Relaxed point defects in SO5Sr6 (C2/m)

Each is one defect in a periodic cell, named by the atoms that it adds and removes. Nearby atoms may have rearranged, and its site needn't be the most stable one. Unless it was free, the lattice is the bulk crystal's, which may come from another functional.

Ag in place of one Sr atom (AgO20S4Sr23, charge -1), relaxed in r2SCAN:
48
Lattice="-5.447 5.6545 6.1319 -5.447 -5.6545 6.1319 7.6183 5.6545 6.1247" pbc="T T T"
O -1.043 1.963 3.124
Sr 0.145 0.067 4.531
Ag -0.194 3.51 4.538
Sr -3.365 -2.045 4.582
Sr -3.326 2.12 4.633
Sr 3.004 2.103 4.632
S 0.886 5.34 5.845
S -5.431 -5.63 6.12
S -2.214 0.017 6.132
O 4.321 3.814 6.1
O -5.444 -1.889 6.165
O 1.172 1.686 6.288
O -2.37 3.771 6.276
Sr -0.94 2.105 7.57
Sr -4.315 3.634 7.731
Sr 2.252 3.637 7.692
Sr -4.262 -3.587 7.751
Sr -1.23 5.67 7.823
Sr 5.299 5.672 7.779
Sr -4.469 -0.051 7.92
O -2.98 -1.884 9.02
O -6.665 0.236 9.009
O 3.223 5.6 9.101
O 0.139 7.507 9.088
O 0.039 -0.01 9.222
O -3.324 1.881 9.241
O 3.233 1.92 9.207
O -6.581 3.815 9.203
O 0.004 3.778 9.17
O -3.295 5.712 9.215
Sr -2.034 -0.004 10.554
Sr 1.269 5.691 10.629
Sr -8.437 -0.021 10.702
Sr -5.557 2.032 10.669
Sr 0.973 2.04 10.701
Sr -2.284 3.627 10.693
Sr 0.968 9.283 10.676
O -7.609 1.879 12.245
O -1.114 1.877 12.24
O -4.332 3.666 12.202
S -1.098 5.686 12.188
O 2.152 7.602 12.207
Sr -3.191 1.937 13.761
Sr -6.394 3.637 13.801
Sr 0.067 7.709 13.789
Sr 0.111 3.735 13.887
Sr -3.341 5.648 13.988
O -2.152 3.696 15.267

Ag in place of one Sr atom (AgO20S4Sr23, charge +1), loosely relaxed in r2SCAN:
48
Lattice="-5.447 5.6545 6.1319 -5.447 -5.6545 6.1319 7.6183 5.6545 6.1247" pbc="T T T"
S 0.018 0.036 0.039
O -0.963 2.127 3.341
Sr 0.147 0.041 4.508
Sr -3.382 -2.04 4.609
Sr -3.365 2.066 4.603
Sr 3.078 2.094 4.622
Ag -0.208 3.553 4.688
S 0.859 5.299 5.854
S -2.2 0.015 6.134
O -5.439 1.941 6.128
O -2.165 3.763 6.107
O 4.333 3.803 6.142
O -5.449 -1.895 6.192
O 1.09 1.857 6.165
Sr -4.22 -3.581 7.747
Sr -0.968 2.042 7.68
Sr -4.296 3.631 7.738
Sr 2.246 3.625 7.749
Sr 5.235 5.58 7.72
Sr -4.46 -0.024 7.89
Sr -1.211 5.693 7.877
O -3.07 -1.853 9.099
O -6.616 0.118 9.098
O 3.223 5.629 9.126
O 0.092 7.518 9.129
O 0.011 0.029 9.202
O -3.281 1.896 9.236
O 3.255 1.89 9.214
O -6.513 3.793 9.191
O 0.017 3.78 9.187
O -3.28 5.687 9.211
Sr -2.033 0.013 10.569
Sr -8.505 0.014 10.677
Sr 0.962 2.045 10.743
Sr -5.565 2.054 10.707
Sr -2.28 3.631 10.728
Sr 1.254 5.673 10.653
Sr 0.988 9.279 10.705
O -4.346 3.675 12.246
S -1.107 5.681 12.24
O -1.13 1.838 12.286
O -7.614 1.895 12.269
Sr -3.2 1.964 13.798
Sr -6.4 3.648 13.822
Sr 0.089 7.689 13.821
Sr 0.121 3.705 13.886
Sr -3.361 5.634 13.997
O -2.203 3.712 15.29

Ag in place of one Sr atom (AgO20S4Sr23, charge +3, atomic moments summing to 1.6 μB), loosely relaxed in r2SCAN:
48
Lattice="-5.447 5.6545 6.1319 -5.447 -5.6545 6.1319 7.6183 5.6545 6.1247" pbc="T T T"
O -1.201 1.886 2.999
Ag -0.057 0.012 3.695
Sr -3.377 -1.989 4.54
Sr -3.376 1.99 4.545
Sr 3.043 1.955 4.54
Sr -0.166 3.56 4.542
S 0.553 -0.037 5.977
O -5.417 -1.821 6.136
O -5.421 1.814 6.132
O -2.182 3.613 6.11
O 4.249 3.716 6.126
O 0.959 1.769 6.194
Sr -4.303 -3.628 7.632
Sr -4.307 3.616 7.645
Sr 2.244 3.664 7.738
Sr 5.221 5.651 7.699
Sr -1.095 -2.027 7.817
Sr -1.082 2.004 7.799
Sr -4.621 0.002 7.851
Sr -1.208 5.648 7.851
O -3.286 -1.871 9.106
O -0.115 -0.015 9.14
O -3.281 1.86 9.111
O -6.65 3.765 9.128
O -3.317 5.649 9.087
O -6.565 0.002 9.231
O -0.104 3.741 9.192
O 3.234 5.66 9.244
O -0.084 7.551 9.184
O 3.293 1.984 9.26
Sr -2.086 -0.009 10.649
Sr -5.617 2.071 10.647
Sr -2.368 3.676 10.658
Sr 1.178 5.649 10.689
Sr -8.456 -0.004 10.798
Sr 0.889 2.13 10.804
Sr 0.876 9.179 10.798
S -4.444 0.005 12.233
S 2.125 -0.002 12.159
O -7.627 2.041 12.236
O -1.201 1.931 12.255
O -4.503 3.923 12.301
S -1.247 5.648 12.316
Sr 0.001 7.652 13.847
Sr -3.192 1.962 13.893
Sr -0.008 3.64 13.851
Sr -3.218 5.659 14.456
O -2.148 3.67 15.388

Ag in place of one Sr atom (AgO20S4Sr23, charge -3), relaxed in r2SCAN:
48
Lattice="-5.447 5.6545 6.1319 -5.447 -5.6545 6.1319 7.6183 5.6545 6.1247" pbc="T T T"
O -1.775 1.498 2.92
Sr -0.093 0.325 4.268
Ag 0.054 3.665 4.28
Sr -3.344 -2.008 4.527
Sr -3.281 2.138 4.677
Sr 2.93 2.055 4.65
O 4.275 3.712 6.023
S 1.016 5.548 6.038
S -5.404 -5.621 6.148
O -5.404 -1.914 6.152
S -2.201 -0.01 6.202
O 1.222 1.677 6.431
O -2.391 3.847 6.439
Sr -0.921 2.157 7.508
Sr 5.163 5.529 7.625
Sr -4.125 -3.521 7.677
Sr 2.215 3.583 7.69
Sr -4.349 3.636 7.785
Sr -1.217 5.665 7.858
Sr -4.511 -0.058 7.97
O -2.764 -1.882 9.011
O -6.595 0.514 9.129
O 3.15 5.403 9.141
O 0.213 7.484 9.139
O 3.27 1.898 9.219
O -6.589 3.847 9.197
O -0.019 3.754 9.186
O -3.329 5.725 9.231
O 0.102 -0.032 9.273
O -3.337 1.875 9.262
Sr -2.043 -0.037 10.505
Sr 1.271 5.659 10.648
Sr -8.363 -0.052 10.711
Sr 0.988 2.004 10.681
Sr -5.53 2.087 10.716
Sr -2.303 3.621 10.722
Sr 0.982 9.273 10.685
O -1.099 1.847 12.146
S -1.051 5.617 12.247
O 2.13 7.58 12.235
O -7.564 1.891 12.293
O -4.189 3.621 12.345
Sr -3.098 1.913 13.834
Sr -6.266 3.636 13.802
Sr 0.045 7.711 13.799
Sr 0.164 3.521 13.94
Sr -3.318 5.592 13.988
O -2.131 3.738 15.37

Ag in place of one Sr atom (AgO20S4Sr23, charge -2, atomic moments summing to 0.6 μB), relaxed in r2SCAN:
48
Lattice="-5.447 5.6545 6.1319 -5.447 -5.6545 6.1319 7.6183 5.6545 6.1247" pbc="T T T"
O -1.327 1.629 2.878
Sr 0.047 0.136 4.431
Sr -3.366 -2.04 4.583
Sr -3.244 2.099 4.578
Sr 2.977 2.087 4.635
Ag -0.06 3.701 4.555
O 4.297 3.763 6.042
S 0.999 5.535 6.01
O -5.44 -1.898 6.167
S -2.218 0.013 6.168
O -2.362 3.807 6.344
O 1.201 1.712 6.356
Sr -0.932 2.122 7.555
Sr -4.337 3.604 7.71
Sr 2.237 3.626 7.698
Sr 5.252 5.607 7.71
Sr -4.301 -3.59 7.771
Sr -1.242 5.673 7.834
Sr -4.484 -0.071 7.946
O -2.923 -1.873 9.017
O -6.635 0.367 9.055
O 3.215 5.557 9.14
O 0.155 7.511 9.109
O 0.057 -0.011 9.231
O -3.338 1.878 9.238
O 3.249 1.925 9.204
O -6.587 3.807 9.204
O -0.003 3.775 9.172
O -3.317 5.725 9.227
Sr -2.037 -0.013 10.533
Sr 1.277 5.697 10.639
Sr -8.414 -0.039 10.699
Sr 0.964 2.03 10.694
Sr -5.557 2.052 10.676
Sr -2.31 3.631 10.696
Sr 0.975 9.271 10.673
O -1.12 1.887 12.186
O -4.305 3.696 12.243
S -1.082 5.656 12.205
O 2.146 7.596 12.199
O -7.617 1.879 12.267
Sr -3.159 1.958 13.782
Sr -6.374 3.621 13.793
Sr 0.049 7.713 13.785
Sr 0.135 3.657 13.907
Sr -3.341 5.636 13.979
O -2.116 3.717 15.289
S -3.244 5.667 18.348

Ag in place of one Sr atom (AgO20S4Sr23, atomic moments summing to 0.9 μB), relaxed in r2SCAN:
48
Lattice="-5.447 5.6545 6.1319 -5.447 -5.6545 6.1319 7.6183 5.6545 6.1247" pbc="T T T"
O -1.001 2.055 3.224
Sr 0.146 0.047 4.502
Sr -3.373 -2.045 4.585
Sr -3.355 2.079 4.594
Sr 3.037 2.098 4.622
Ag -0.221 3.558 4.604
S 0.881 5.327 5.847
S -5.429 -5.626 6.135
S -2.207 0.016 6.12
O 4.329 3.813 6.119
O -5.449 -1.894 6.162
O 1.137 1.755 6.232
O -2.279 3.76 6.184
Sr -0.948 2.069 7.619
Sr -4.248 -3.585 7.738
Sr -4.296 3.631 7.714
Sr 2.248 3.628 7.712
Sr 5.267 5.619 7.74
Sr -1.218 5.689 7.84
Sr -4.466 -0.038 7.887
O -6.637 0.164 9.049
O -3.04 -1.87 9.057
O 3.222 5.617 9.101
O 0.111 7.511 9.099
O 0.022 0.002 9.204
O -3.306 1.889 9.222
O 3.249 1.9 9.198
O -6.548 3.799 9.187
O 0.011 3.781 9.173
O -3.286 5.698 9.197
Sr -2.036 0.011 10.55
Sr 1.266 5.684 10.633
Sr -8.48 0 10.672
Sr -5.555 2.047 10.682
Sr 0.972 2.041 10.709
Sr -2.285 3.628 10.694
Sr 0.98 9.276 10.678
O -7.614 1.888 12.248
O -4.34 3.674 12.215
S -1.1 5.685 12.206
O 2.17 7.593 12.227
O -1.121 1.856 12.251
Sr -3.2 1.951 13.766
Sr -6.399 3.645 13.805
Sr 0.083 7.695 13.794
Sr 0.11 3.713 13.871
Sr -3.358 5.641 13.976
O -2.179 3.702 15.264

Ag in place of one Sr atom (AgO20S4Sr23, charge +2, atomic moments summing to 0.8 μB), loosely relaxed in r2SCAN:
48
Lattice="-5.447 5.6545 6.1319 -5.447 -5.6545 6.1319 7.6183 5.6545 6.1247" pbc="T T T"
O -1.192 1.914 3.022
Ag -0.305 0.026 3.731
Sr -3.365 -1.96 4.569
Sr 2.844 1.89 4.633
Sr -3.389 2.026 4.574
Sr -0.151 3.585 4.617
O -5.407 -1.807 6.136
O -5.417 1.81 6.141
O -2.197 3.636 6.115
O 4.275 3.756 6.135
O 1.026 2.127 6.316
Sr -4.305 -3.657 7.667
Sr -0.981 1.951 7.714
Sr -4.274 3.657 7.661
Sr 2.236 3.689 7.739
Sr 5.166 5.658 7.653
Sr -1.101 -2.061 7.828
Sr -4.596 -0.005 7.845
Sr -1.184 5.654 7.858
O -3.301 5.674 9.03
O -3.28 -1.874 9.112
O -3.285 1.851 9.098
O -6.68 3.749 9.133
O -0.08 -0.054 9.181
O -6.565 0.039 9.204
O -0.12 3.734 9.21
O 0.015 7.536 9.155
O 3.314 1.987 9.286
O 3.276 5.712 9.301
Sr -2.099 -0.013 10.599
Sr -5.647 2.03 10.637
Sr -2.355 3.656 10.63
Sr 1.176 5.671 10.665
Sr -8.496 0.005 10.754
Sr 0.907 2.132 10.797
Sr 0.854 9.215 10.772
S -4.886 5.184 11.988
S 2.106 -0.006 12.182
S -4.409 0.057 12.234
O -7.651 2.044 12.235
O -1.16 1.935 12.26
S -1.212 5.641 12.284
O -4.486 3.598 12.362
Sr 0.023 3.66 13.849
Sr 0.009 7.683 13.803
Sr -3.189 1.986 13.918
Sr -3.249 5.742 14.353
O -2.125 3.737 15.379
